Relaxed structures from a DFT study of the aqueous oxidation of the Si-Si bond of SiH(OH)-SiH2 in the ring SiH(OH)(SiH2)4 (a cluster model of amorphous silicon) by H2O2; 3 further explicit waters, multistep oxidation

They can include metastable forms and fragments. Learned potentials proposed many of the starting structures.

The reactants' complex (18 H, 6 O and 5 Si atoms, singlet), relaxed in B3LYP-D4 in a continuum of water:
29
pbc="F F F"
O 1.57 -0.365 0.602
Si 1.68 1.258 0.215
Si 2.239 1.547 -2.058
Si 0.223 1.027 -3.158
Si -1.481 1.826 -1.724
Si -0.436 2.301 0.343
O -0.418 -3.594 1.556
O -0.979 -2.728 2.564
O 1.126 -1.217 3.168
O -2.603 -1.005 1.081
O -0.489 -1.7 -0.443
H 0.842 -0.878 0.155
H 2.679 1.823 1.157
H 2.555 2.985 -2.292
H 3.392 0.723 -2.512
H 0.1 -0.451 -3.292
H 0.134 1.622 -4.52
H -2.555 0.808 -1.568
H -2.097 3.058 -2.289
H -0.251 3.776 0.456
H -1.242 1.838 1.506
H -0.417 -3.019 0.748
H -0.186 -2.186 2.857
H 1.374 -0.89 2.268
H 1.891 -1.727 3.474
H -2.128 -1.565 1.738
H -2.574 -0.108 1.447
H -1.331 -1.317 -0.088
H -0.617 -1.843 -1.393

The products' complex (18 H, 6 O and 5 Si atoms, singlet), relaxed in B3LYP-D4 in a continuum of water:
29
pbc="F F F"
O 1.794 0.955 0.967
Si 1.718 1.223 -0.658
Si 2.3 -0.711 -1.873
Si 0.408 -2.1 -2.007
Si -1.363 -0.735 -2.73
Si -1.366 1.218 -1.413
O 0.195 1.671 -1.101
O 1.248 -1.43 1.922
O -2.137 0.909 2.823
O -1.453 -1.516 1.776
O 0.071 2.486 2.498
H 1.605 0.031 1.319
H 2.581 2.397 -0.919
H 2.68 -0.304 -3.255
H 3.464 -1.405 -1.257
H 0.629 -3.245 -2.933
H 0.092 -2.647 -0.661
H -2.68 -1.425 -2.643
H -1.125 -0.365 -4.154
H -2.075 0.981 -0.13
H -2.024 2.354 -2.106
H -1.747 -1.538 0.853
H 1.613 -2.149 1.385
H -2.837 1.321 2.295
H -1.351 1.502 2.711
H 0.26 -1.517 1.842
H -1.738 -0.629 2.118
H 0.504 2.704 3.338
H 0.738 1.965 1.992

An intermediate (18 H, 6 O and 5 Si atoms, singlet), relaxed in B3LYP-D4 in a continuum of water:
29
pbc="F F F"
O 1.717 0.357 1.211
Si 0.43 -0.432 -0.187
Si 2.2 -0.969 -1.64
Si 1.462 -0.279 -3.77
Si -0.897 -0.453 -3.675
Si -1.304 -1.408 -1.56
O -0.101 -1.528 1.041
O 0.61 -1.628 2.335
O -1.204 -0.422 3.854
O 0.732 2.603 2.205
O -1.886 1.725 2.246
H 1.669 -0.278 1.966
H -0.04 0.978 -0.32
H 3.535 -0.405 -1.294
H 2.337 -2.455 -1.669
H 1.877 1.129 -4.027
H 2.045 -1.121 -4.853
H -1.432 -1.236 -4.825
H -1.48 0.916 -3.764
H -1.209 -2.89 -1.733
H -2.704 -1.124 -1.122
H -0.234 2.401 2.205
H -0.071 -1.218 2.95
H -1.519 0.33 3.298
H -1.989 -0.97 4.007
H 1.384 1.236 1.571
H 0.835 3.359 1.606
H -2.186 1.467 1.358
H -2.578 2.315 2.584

An intermediate (18 H, 6 O and 5 Si atoms, singlet), relaxed in B3LYP-D4 in a continuum of water:
29
pbc="F F F"
O 1.145 -1.846 -0.821
Si -0.28 -0.898 -0.591
Si -2.351 -1.906 -0.127
Si -3.784 -0.466 -1.319
Si -2.889 1.68 -0.938
Si -0.553 1.449 -0.647
O 0.296 -0.741 1.202
O 0.58 -2.031 1.83
O 2.527 2.966 1.48
O 2.483 0.373 1.713
O 3.596 -0.793 -0.28
H 1.176 -2.272 -1.691
H -0.605 -0.906 -2.115
H -2.784 -1.974 1.3
H -2.459 -3.29 -0.678
H -5.212 -0.536 -0.896
H -3.745 -0.786 -2.774
H -3.27 2.664 -1.991
H -3.459 2.177 0.349
H 0.16 2.023 -1.824
H -0.155 2.273 0.533
H 1.521 -0.008 1.522
H 1.13 -2.463 1.145
H 2.809 3.405 2.299
H 1.632 3.303 1.308
H 2.48 1.383 1.62
H 3.05 -0.028 0.96
H 2.751 -1.248 -0.534
H 4.21 -1.501 -0.033
